Relaxed surfaces of VMgMo3N6 (P6322)

Miller indices refer to the conventional cell with roughly a = 5.0 Å, c = 10.2 Å. A slab's termination, or an adsorbate's site, needn't be the most stable one. Unless it was free, the lattice is the bulk crystal's, which may come from another functional.

A (0001) slab (8 Mg, 24 Mo, 48 N and 8 V atoms, net moment 7.7 μB), relaxed in PBEsol:
88
Lattice="4.9605 0 0 0 8.5918 0 0 0 34.908" pbc="T T F"
Mg 4.856 5.532 7.348
V 4.917 0.016 7.727
N 0.787 1.398 8.538
N 0.783 7.162 8.494
N 0.83 4.299 8.595
N 3.31 5.722 8.621
N 3.33 8.581 8.561
N 3.325 2.879 8.66
Mo 1.682 0.009 9.83
Mo 1.666 2.864 9.77
Mo 1.652 5.729 9.802
Mo 4.09 1.481 9.861
Mo 4.14 4.297 9.875
Mo 4.117 7.12 9.884
N 3.356 0.002 11.136
N 0.799 1.396 11.095
N 3.255 2.919 11.141
N 0.903 4.281 11.093
N 3.252 5.689 11.131
N 0.818 7.221 11.106
V 4.955 0.014 12.334
Mg 0.016 2.873 12.368
V 2.487 4.296 12.371
Mg 2.467 7.164 12.388
N 1.592 0.002 13.642
N 4.172 1.394 13.639
N 1.675 2.922 13.647
N 4.085 4.296 13.644
N 1.682 5.688 13.646
N 4.157 7.221 13.641
Mo 3.283 0.008 14.91
Mo 0.839 1.46 14.914
Mo 3.321 2.85 14.913
Mo 0.802 4.303 14.917
Mo 3.319 5.756 14.913
Mo 0.837 7.146 14.914
N 1.6 0.014 16.184
N 4.155 1.389 16.183
N 1.688 2.915 16.187
N 4.078 4.31 16.186
N 1.675 5.685 16.187
N 4.165 7.211 16.183
V 0.005 0.008 17.453
Mg 2.484 1.44 17.453
V 2.475 4.304 17.455
Mg 4.957 5.735 17.455
N 3.362 0.014 18.722
N 0.805 1.389 18.721
N 3.276 2.915 18.725
N 0.88 4.309 18.724
N 3.285 5.685 18.725
N 0.792 7.211 18.721
Mo 1.678 0.007 19.991
Mo 4.122 1.46 19.995
Mo 1.643 2.85 19.994
Mo 4.158 4.304 19.998
Mo 1.641 5.756 19.994
Mo 4.12 7.146 19.995
N 3.356 0 21.264
N 0.799 1.392 21.262
N 3.284 2.925 21.267
N 0.889 4.298 21.266
N 3.269 5.69 21.269
N 0.805 7.218 21.261
V 4.954 0 22.537
Mg 0.013 2.868 22.52
Mg 2.464 7.169 22.54
V 2.486 4.31 22.574
N 4.188 1.393 23.777
N 1.662 2.925 23.802
N 4.085 4.298 23.772
N 1.681 5.692 23.813
N 4.185 7.215 23.767
N 1.577 8.577 23.815
Mo 3.301 0.002 25.033
Mo 3.323 2.824 25.024
Mo 3.351 5.777 25.047
Mo 0.828 1.433 25.106
Mo 0.798 4.305 25.078
Mo 0.814 7.16 25.138
N 4.116 7.175 26.248
N 1.65 0.003 26.313
N 4.131 1.427 26.287
N 4.111 4.286 26.347
N 1.697 2.866 26.414
N 1.693 5.694 26.37
V 2.524 4.312 27.181
Mg 2.584 1.236 27.56

A (0001) slab (4 Mg, 12 Mo, 24 N and 4 V atoms, net moment 3.8 μB), relaxed in PBEsol with the first 22 atoms held:
44
Lattice="4.9605 0 0 -2.4802 4.2959 0 0 0 33.6384" pbc="T T F"
N 3.361 0.007 12.372
N 0.805 1.382 12.372
N 3.274 2.907 12.372
Mo 1.678 0 13.643
Mo -0.839 1.453 13.643
Mo 1.641 2.843 13.643
N 0.794 1.388 14.915
N -1.675 2.914 14.915
N 0.881 4.289 14.915
V 0 0 16.184
Mg 0 2.864 16.184
N -0.794 1.388 17.454
N 1.675 2.914 17.454
N -0.881 4.289 17.454
Mo 3.282 0 18.725
Mo 0.839 1.453 18.725
Mo -1.641 2.843 18.725
N 1.599 0.007 19.997
N 4.155 1.382 19.997
N 1.686 2.907 19.997
V 0 0 21.266
Mg 2.48 1.432 21.266
N 1.647 0.011 7.45
N 4.128 1.421 7.45
N 1.666 2.864 7.45
Mo 0.824 1.456 8.563
Mo -1.632 2.854 8.563
Mo 0.807 4.282 8.563
N 1.597 0.006 9.893
N 4.157 1.38 9.893
N 1.687 2.91 9.893
V 0 0 10.958
Mg 2.48 1.432 11.139
N 3.362 0.011 22.549
N 0.808 1.378 22.549
N 3.27 2.907 22.549
Mo -0.834 1.453 23.818
Mo 1.639 2.847 23.818
Mo -0.805 4.292 23.818
N 0.814 1.432 25.131
N -1.647 2.875 25.131
N 0.833 4.284 25.131
V 0 0 25.995
Mg 0 2.864 26.667

A (11-22) slab (10 Mg, 30 Mo, 60 N and 10 V atoms, net moment 4.3 μB), relaxed in PBEsol:
110
Lattice="8.5918 0 0 0 11.3099 0 0 0 26.0365" pbc="T T F"
N 3.436 4.881 7.43
N 1.323 7.799 7.748
N 4.332 7.688 7.77
Mg 1.426 5.809 8.173
N 1.337 1.64 8.347
N 4.23 1.748 8.323
Mo 5.732 3.053 8.297
Mo 8.568 3.148 8.327
Mo 2.879 3.262 8.316
Mg 2.897 0.19 8.398
N 7.202 1.641 8.408
V 4.226 6.064 8.592
N 7.218 9.92 8.671
N 4.255 9.982 8.837
N 1.352 10.097 8.753
V 8.572 11.252 8.765
Mo 2.814 8.506 8.881
Mo 0.051 8.477 8.993
Mo 5.729 8.554 8.951
N 1.438 3.944 9.547
N 7.187 3.911 9.522
N 4.376 3.867 9.554
N 8.578 6.506 9.813
N 2.884 6.591 9.761
N 5.699 6.591 9.782
Mo 1.452 1.988 10.441
Mo 4.277 2.006 10.424
Mo 7.121 2.001 10.455
N 2.892 0.488 10.635
N 8.56 0.518 10.576
V 0.04 4.737 10.62
N 5.662 0.49 10.672
V 4.24 10.341 10.671
Mg 5.74 4.693 10.803
N 2.902 8.855 10.936
N 5.649 8.861 10.944
Mg 7.105 10.31 10.857
N 0.005 8.819 11.028
Mo 1.442 7.311 11.107
Mo 7.133 7.341 11.113
Mo 4.286 7.316 11.157
N 0.004 2.798 11.661
N 2.889 2.775 11.771
N 5.659 2.791 11.773
N 1.356 5.474 12.039
N 7.219 5.493 12.025
N 4.285 5.428 12.111
Mo 2.837 0.927 12.694
Mo 5.733 0.929 12.698
Mo 8.584 0.924 12.656
N 4.281 10.777 12.823
N 1.389 10.723 12.903
N 7.197 10.724 12.889
Mg 1.369 3.587 13.018
V 4.286 3.587 13.018
V 0.009 9.242 13.018
Mg 2.894 9.242 13.018
N 1.389 7.761 13.133
N 7.197 7.76 13.147
N 4.281 7.707 13.213
Mo 2.837 6.247 13.343
Mo 5.733 6.245 13.339
Mo 8.584 6.25 13.38
N 4.285 1.746 13.926
N 1.356 1.7 13.997
N 7.219 1.681 14.012
N 2.889 4.4 14.265
N 5.659 4.383 14.264
N 0.004 4.376 14.375
Mo 7.133 11.143 14.924
Mo 1.442 11.174 14.929
Mo 4.286 11.168 14.88
N 0.005 9.665 15.009
N 2.902 9.629 15.101
N 5.649 9.623 15.093
Mg 5.74 2.482 15.234
Mg 7.105 8.175 15.18
V 0.04 2.438 15.416
N 2.892 6.687 15.402
N 5.662 6.684 15.364
V 4.24 8.144 15.366
N 8.56 6.657 15.46
Mo 1.452 5.187 15.595
Mo 4.277 5.168 15.613
Mo 7.121 5.173 15.581
N 8.578 0.668 16.224
N 2.884 0.583 16.276
N 5.699 0.583 16.255
N 1.438 3.231 16.489
N 4.376 3.307 16.483
N 7.187 3.263 16.515
Mo 0.051 10.008 17.044
Mo 5.729 9.931 17.085
N 4.255 8.502 17.2
Mo 2.814 9.979 17.155
V 8.572 7.232 17.271
N 1.352 8.387 17.283
V 4.226 1.111 17.445
N 7.218 8.564 17.366
N 7.202 5.533 17.629
Mg 2.897 6.985 17.638
Mo 2.879 3.912 17.72
Mo 8.568 4.026 17.71
Mo 5.732 4.121 17.74
N 4.23 5.426 17.714
N 1.337 5.534 17.69
Mg 1.426 1.365 17.863
N 1.323 10.686 18.288
N 4.332 10.796 18.267
N 3.436 2.294 18.606

A (11-20) slab (10 Mg, 30 Mo, 60 N and 10 V atoms, net moment 6.7 μB), relaxed in PBEsol:
110
Lattice="8.5918 0 0 0 10.164 0 0 0 27.857" pbc="T T F"
Mo 5.727 4.988 7.47
Mo 0 5.082 7.461
Mo 2.865 5.176 7.47
N 4.246 3.85 8.11
N 4.346 6.314 8.11
N 1.403 3.815 8.152
N 7.254 3.78 8.215
N 7.189 6.349 8.152
N 1.338 6.384 8.215
Mg 2.884 2.489 8.87
Mg 5.707 7.675 8.87
V 8.517 2.5 9.255
V 0.075 7.664 9.255
N 1.327 1.252 9.641
N 7.265 8.912 9.641
N 4.28 1.274 9.828
N 7.212 1.357 9.775
Mo 4.296 5.082 9.827
N 1.379 8.807 9.775
N 4.312 8.89 9.828
Mo 1.472 5.079 9.857
Mo 7.12 5.085 9.857
Mo 5.759 0.02 10.505
Mo 2.833 10.144 10.505
Mo 0 0 10.561
N 8.582 3.818 10.629
N 0.009 6.346 10.629
N 2.924 3.785 10.675
N 5.671 3.823 10.714
N 2.921 6.341 10.714
N 5.668 6.379 10.675
V 4.256 2.419 11.352
V 4.336 7.745 11.352
Mg 7.103 2.566 11.551
Mg 1.488 7.598 11.551
N 2.905 1.281 12.186
N 5.67 1.255 12.187
N 2.921 8.909 12.187
N 5.687 8.883 12.186
N 8.58 1.261 12.291
Mo 0 5.082 12.318
Mo 2.86 5.07 12.341
Mo 5.732 5.093 12.341
N 0.012 8.903 12.291
Mo 1.454 0.015 13.03
Mo 7.138 10.149 13.03
Mo 4.296 0 13.074
N 4.298 3.824 13.1
N 4.294 6.34 13.1
N 1.4 3.811 13.185
N 7.202 3.826 13.188
N 1.39 6.338 13.188
N 7.192 6.353 13.185
V 0.026 2.541 13.928
Mg 2.906 2.541 13.928
Mg 5.686 7.623 13.928
V 8.566 7.623 13.928
N 1.4 1.271 14.672
N 7.202 1.256 14.669
N 1.39 8.908 14.669
N 7.192 8.893 14.672
N 4.298 1.258 14.757
Mo 1.454 5.067 14.827
Mo 4.296 5.082 14.783
Mo 7.138 5.097 14.827
N 4.294 8.906 14.757
Mo 0 0 15.539
Mo 2.86 0.012 15.516
Mo 5.732 10.152 15.516
N 8.58 3.821 15.566
N 0.012 6.343 15.566
N 2.905 3.801 15.671
N 5.67 3.827 15.67
N 2.921 6.337 15.67
N 5.687 6.363 15.671
Mg 7.103 2.516 16.306
Mg 1.488 7.648 16.306
V 4.256 2.663 16.505
V 4.336 7.501 16.505
N 5.671 1.259 17.143
N 2.921 8.905 17.143
N 2.924 1.297 17.182
N 8.582 1.264 17.228
N 0.009 8.9 17.228
N 5.668 8.867 17.182
Mo 0 5.082 17.296
Mo 2.833 5.102 17.352
Mo 5.759 5.062 17.352
Mo 1.472 0.003 18
Mo 4.296 0 18.03
N 4.28 3.808 18.029
N 4.312 6.356 18.029
Mo 7.12 10.161 18
N 7.212 3.725 18.082
N 1.379 6.439 18.082
N 1.327 3.83 18.216
N 7.265 6.334 18.216
V 8.517 2.582 18.602
V 0.075 7.582 18.602
Mg 2.884 2.593 18.987
Mg 5.707 7.571 18.987
N 7.254 1.302 19.642
N 1.338 8.862 19.642
N 4.246 1.232 19.747
N 1.403 1.267 19.705
N 4.346 8.932 19.747
N 7.189 8.897 19.705
Mo 0 0 20.396
Mo 5.727 0.094 20.387
Mo 2.865 10.07 20.387

A (11-24) slab (12 Mg, 36 Mo, 72 N and 12 V atoms, net moment 3.2 μB), relaxed in PBEsol:
132
Lattice="8.5918 0 0 0 14.2032 0 0 0 24.6552" pbc="T T F"
Mo 1.43 0.633 7.484
Mo 4.314 0.569 7.511
Mo 7.097 0.655 7.527
N 5.631 2.165 7.456
N 8.576 2.023 7.623
N 2.922 2.086 7.577
N 4.274 12.64 7.593
N 1.424 12.792 7.593
N 7.143 12.917 7.618
Mg 7.226 3.693 7.715
Mg 1.335 10.696 7.787
V 4.221 3.332 7.931
N 2.985 5.201 8.133
N 5.665 5.2 8.106
N 8.573 5.287 8.078
N 1.332 8.568 8.128
N 4.32 8.845 8.078
V 4.303 10.619 8.223
N 7.288 8.465 8.251
Mo 1.505 6.586 8.512
Mo 7.123 6.63 8.609
Mo 4.283 6.733 8.587
Mo 2.835 13.038 9.096
Mo 5.736 13.023 9.062
Mo 8.581 13.033 9.081
N 4.301 0.299 9.438
N 1.368 0.365 9.405
N 7.206 0.4 9.427
V 0.122 8.801 9.363
N 0.007 10.891 9.401
N 2.883 10.972 9.367
N 5.691 10.986 9.398
V 8.551 1.947 9.596
Mg 5.832 8.928 9.65
Mg 2.821 1.811 9.709
N 4.291 3.35 9.845
N 1.385 3.317 9.933
N 7.198 3.327 9.892
N 0.054 6.928 9.954
N 2.887 6.888 10.006
N 5.714 6.877 10.053
Mo 0.005 4.837 10.186
Mo 2.849 4.803 10.202
Mo 5.748 4.79 10.202
Mo 1.434 11.285 10.857
Mo 4.294 11.275 10.924
Mo 7.158 11.296 10.87
N 5.686 12.809 11.145
N 4.305 9.19 11.206
N 1.368 9.258 11.18
N 7.193 9.28 11.189
N 8.586 12.73 11.19
N 2.91 12.796 11.152
V 4.312 0.038 11.382
Mg 7.186 0.08 11.444
V 4.302 7.227 11.378
Mg 1.413 7.203 11.501
N 4.301 5.159 11.637
N 2.916 1.548 11.738
N 5.679 1.542 11.746
N 8.584 1.645 11.661
N 1.361 5.122 11.719
N 7.217 5.107 11.719
Mo 1.454 3.079 12.01
Mo 4.291 3.067 11.982
Mo 7.133 3.071 11.998
Mo 5.75 9.563 12.646
Mo 2.837 9.572 12.657
Mo 8.586 9.575 12.673
N 2.921 7.535 12.937
N 5.657 7.521 12.936
N 1.383 11.1 12.909
N 7.212 11.094 12.917
N 0.005 7.483 13.018
N 4.288 10.997 12.994
Mg 5.709 5.44 13.154
Mg 2.89 12.563 13.211
V 0.006 5.416 13.277
V 0.016 12.604 13.273
N 0.009 3.453 13.449
N 2.897 3.362 13.466
N 5.663 3.384 13.475
N 1.39 14.036 13.51
N 4.291 14.116 13.465
N 7.206 14.05 13.503
Mo 8.59 1.368 13.732
Mo 2.862 1.347 13.785
Mo 5.73 1.358 13.798
Mo 4.301 7.805 14.469
Mo 7.145 7.84 14.453
Mo 1.453 7.853 14.453
N 1.418 5.766 14.602
N 7.182 5.754 14.649
N 4.349 5.714 14.701
N 5.681 9.326 14.722
N 2.902 9.316 14.764
N 8.586 9.293 14.81
Mg 7.117 10.832 14.946
Mg 1.536 3.715 15.006
V 4.255 10.696 15.059
N 2.91 12.242 15.228
N 0.005 12.344 15.217
N 1.395 1.657 15.258
N 7.178 1.671 15.288
N 4.303 1.752 15.254
V 4.418 3.842 15.292
N 5.664 12.277 15.251
Mo 1.44 13.823 15.594
Mo 4.285 13.813 15.575
Mo 7.131 13.808 15.559
Mo 2.827 6.012 16.046
Mo 8.579 5.909 16.068
Mo 5.801 6.057 16.144
V 0.007 2.023 16.432
N 2.992 4.178 16.405
N 5.627 4.075 16.527
N 1.369 7.443 16.55
N 7.281 7.441 16.522
N 0.024 3.798 16.577
N 4.277 7.356 16.577
V 8.517 9.311 16.725
Mg 5.631 1.947 16.868
Mg 2.93 8.95 16.94
N 4.28 10.62 17.032
N 2.847 13.929 17.037
N 8.57 0.002 17.063
N 7.218 10.556 17.078
Mo 2.801 11.988 17.129
Mo 0.019 12.074 17.144
N 5.72 14.054 17.063
N 1.335 10.478 17.2
Mo 5.726 12.01 17.171

A (11-23) slab (12 Mg, 36 Mo, 72 N and 12 V atoms, net moment 5.6 μB), relaxed in PBEsol with the first 47 atoms held:
132
Lattice="8.5918 0 0 4.2959 12.5964 0 0 0 26.5785" pbc="T T F"
N 8.598 1.252 11.223
N 2.907 1.2 11.293
N 5.678 1.207 11.283
Mo 4.296 5.745 11.536
Mo 7.139 5.767 11.506
Mo 10.045 5.767 11.506
N 8.585 7.242 11.643
N 2.914 7.286 11.582
N 5.684 7.293 11.573
V 4.296 8.787 11.683
Mg 7.16 8.787 11.683
N 8.585 10.331 11.722
N 5.684 10.28 11.792
N 11.506 10.287 11.783
Mo 4.296 11.828 11.829
Mo 7.139 11.806 11.859
Mo 10.045 11.806 11.859
N 4.302 3.725 12.143
N 1.382 3.769 12.082
N 7.203 3.776 12.073
Mg 1.432 1.756 12.683
V 4.296 1.756 12.683
N 8.598 12.383 13.224
N 5.678 12.338 13.285
N 11.499 12.332 13.294
Mo 2.843 4.302 13.507
Mo 5.749 4.302 13.507
Mo 8.592 4.28 13.537
N 4.289 5.777 13.645
N 7.21 5.821 13.584
N 9.98 5.828 13.575
Mg 2.864 7.321 13.684
V 8.592 7.321 13.684
N 4.289 8.866 13.723
N 7.21 8.822 13.784
N 9.98 8.815 13.793
Mo 8.592 10.363 13.831
Mo 5.749 10.341 13.86
Mo 11.434 10.341 13.86
N 2.907 2.311 14.074
N 5.678 2.304 14.083
N 8.598 2.26 14.144
Mg 5.728 0.291 14.684
V 8.592 0.291 14.684
N 4.302 10.918 15.225
N 7.203 10.867 15.295
N 9.974 10.873 15.286
N 4.506 3.712 7.262
N 5.614 10.312 7.447
N 8.558 10.212 7.638
N 11.495 10.269 7.604
Mg 7.191 11.824 7.55
N 7.299 0.684 7.743
N 1.459 0.786 7.728
Mo 4.316 8.76 7.722
Mo 7.09 8.836 7.722
Mo 10.012 8.845 7.696
N 4.267 0.818 7.776
V 4.175 11.538 7.79
Mo 5.642 2.225 7.92
Mo 8.623 2.201 7.973
Mo 2.931 2.354 7.998
N 4.275 6.698 8.048
N 7.149 6.929 8.076
N 10.011 6.871 8.057
Mg 9.901 4.857 8.401
V 4.309 4.874 8.685
N 7.171 2.716 9.254
N 1.447 2.762 9.329
N 4.3 2.706 9.413
Mo 5.741 7.23 9.497
Mo 2.827 7.26 9.523
Mo 8.577 7.251 9.519
N 7.192 8.837 9.645
N 9.954 8.815 9.646
V 8.557 10.36 9.624
N 4.297 8.742 9.68
Mg 11.422 10.26 9.75
N 4.301 11.804 9.687
Mo 1.481 0.692 9.841
Mo 7.137 0.677 9.831
N 7.19 11.764 9.753
N 9.977 11.765 9.784
Mo 4.292 0.701 9.852
N 2.906 5.274 10.022
N 5.668 5.252 10.043
N 8.604 5.189 10.107
V 8.633 3.221 10.563
Mg 5.755 3.232 10.721
Mo 7.138 2.832 15.536
Mo 1.447 2.855 15.534
Mo 4.298 2.81 15.556
N 2.915 4.352 15.626
N 5.673 4.36 15.596
N 8.568 4.322 15.679
Mg 7.113 5.883 15.665
N 8.602 7.405 15.728
V 4.246 5.827 15.802
N 2.908 7.349 15.802
N 5.67 7.337 15.806
Mo 4.299 8.889 15.797
Mo 7.155 8.887 15.849
Mo 10.033 8.908 15.86
N 1.406 0.823 15.997
N 7.186 0.806 16.047
N 4.329 0.777 16.107
Mg 5.81 11.45 16.681
V 8.658 11.589 16.95
N 5.725 9.402 17.24
N 8.582 9.506 17.229
N 11.487 9.439 17.259
Mo 8.573 1.152 17.429
Mo 2.814 1.277 17.398
Mo 5.787 1.313 17.479
N 7.265 2.729 17.647
V 8.573 4.607 17.568
N 4.271 2.675 17.703
N 1.34 2.773 17.673
N 4.252 5.942 17.696
N 9.942 5.752 17.792
Mo 5.721 7.376 17.844
Mo 8.666 7.407 17.785
Mg 2.94 4.286 17.852
N 7.234 5.929 17.88
Mo 2.854 7.427 17.896
N 7.264 12.102 18.01
N 9.895 12.035 18.134
N 4.331 11.807 18.236
V 4.331 9.976 18.291
Mg 9.951 10.02 18.737
N 9.941 7.992 19.098
N 4.33 8.188 19.1

A (11-23) slab (12 Mg, 36 Mo, 72 N and 12 V atoms, net moment 6 μB), relaxed in PBEsol with the first 47 atoms held:
132
Lattice="8.5918 0 0 4.2959 12.5964 0 0 0 26.5785" pbc="T T F"
N 8.598 1.252 11.223
N 2.907 1.2 11.293
N 5.678 1.207 11.283
Mo 4.296 5.745 11.536
Mo 7.139 5.767 11.506
Mo 10.045 5.767 11.506
N 8.585 7.242 11.643
N 2.914 7.286 11.582
N 5.684 7.293 11.573
V 4.296 8.787 11.683
Mg 7.16 8.787 11.683
N 8.585 10.331 11.722
N 5.684 10.28 11.792
N 11.506 10.287 11.783
Mo 4.296 11.828 11.829
Mo 7.139 11.806 11.859
Mo 10.045 11.806 11.859
N 4.302 3.725 12.143
N 1.382 3.769 12.082
N 7.203 3.776 12.073
Mg 1.432 1.756 12.683
V 4.296 1.756 12.683
N 8.598 12.383 13.224
N 5.678 12.338 13.285
N 11.499 12.332 13.294
Mo 2.843 4.302 13.507
Mo 5.749 4.302 13.507
Mo 8.592 4.28 13.537
N 4.289 5.777 13.645
N 7.21 5.821 13.584
N 9.98 5.828 13.575
Mg 2.864 7.321 13.684
V 8.592 7.321 13.684
N 4.289 8.866 13.723
N 7.21 8.822 13.784
N 9.98 8.815 13.793
Mo 8.592 10.363 13.831
Mo 5.749 10.341 13.86
Mo 11.434 10.341 13.86
N 2.907 2.311 14.074
N 5.678 2.304 14.083
N 8.598 2.26 14.144
Mg 5.728 0.291 14.684
V 8.592 0.291 14.684
N 4.302 10.918 15.225
N 7.203 10.867 15.295
N 9.974 10.873 15.286
N 3.383 4.058 7.371
N 5.635 10.305 7.464
Mg 7.188 11.814 7.539
N 8.563 10.213 7.642
N 11.504 10.277 7.599
N 1.381 0.706 7.722
N 4.231 0.8 7.713
Mo 4.315 8.779 7.73
Mo 7.094 8.834 7.722
Mo 10.015 8.852 7.689
N 7.235 0.656 7.765
V 4.218 11.541 7.8
Mo 5.759 2.077 7.924
Mo 8.583 2.167 7.965
Mo 2.881 2.301 7.983
N 4.274 6.745 8.059
N 7.145 6.922 8.082
N 10.009 6.875 8.052
Mg 9.972 4.841 8.296
V 4.194 4.97 8.73
N 1.44 2.739 9.317
N 4.384 2.702 9.288
N 7.197 2.719 9.274
Mo 5.745 7.245 9.508
Mo 8.58 7.246 9.514
Mo 2.82 7.273 9.524
N 7.2 8.833 9.648
N 9.949 8.819 9.64
V 8.551 10.362 9.623
N 4.295 8.754 9.691
Mg 11.414 10.266 9.746
N 4.297 11.79 9.704
Mo 4.287 0.7 9.823
N 7.187 11.764 9.755
N 9.972 11.761 9.788
Mo 1.466 0.672 9.853
Mo 7.141 0.668 9.858
N 2.875 5.276 10.029
N 5.677 5.257 10.044
N 8.618 5.183 10.093
V 8.631 3.245 10.543
Mg 5.739 3.24 10.695
Mo 7.138 2.832 15.536
Mo 1.447 2.855 15.534
Mo 4.298 2.811 15.557
N 2.915 4.352 15.626
N 5.673 4.361 15.596
N 8.568 4.322 15.679
Mg 7.114 5.883 15.665
N 8.602 7.405 15.728
V 4.249 5.83 15.807
N 2.908 7.349 15.803
N 5.67 7.337 15.805
Mo 4.298 8.889 15.798
Mo 7.154 8.887 15.849
Mo 10.033 8.908 15.86
N 1.406 0.823 15.997
N 7.187 0.806 16.047
N 4.329 0.777 16.107
Mg 5.81 11.45 16.68
V 8.657 11.589 16.949
N 5.725 9.402 17.24
N 8.581 9.505 17.228
N 11.487 9.439 17.26
Mo 8.573 1.152 17.429
Mo 2.814 1.278 17.397
Mo 5.787 1.313 17.478
N 7.265 2.729 17.648
V 8.572 4.607 17.568
N 4.27 2.675 17.702
N 1.34 2.773 17.673
N 4.251 5.941 17.699
N 9.941 5.752 17.792
Mo 5.72 7.375 17.844
Mo 8.665 7.407 17.785
Mg 2.938 4.285 17.851
N 7.233 5.929 17.88
Mo 2.853 7.428 17.897
N 7.263 12.101 18.01
N 9.895 12.035 18.134
N 4.331 11.807 18.236
V 4.331 9.976 18.292
Mg 9.951 10.021 18.736
N 9.94 7.993 19.098
N 4.33 8.188 19.101
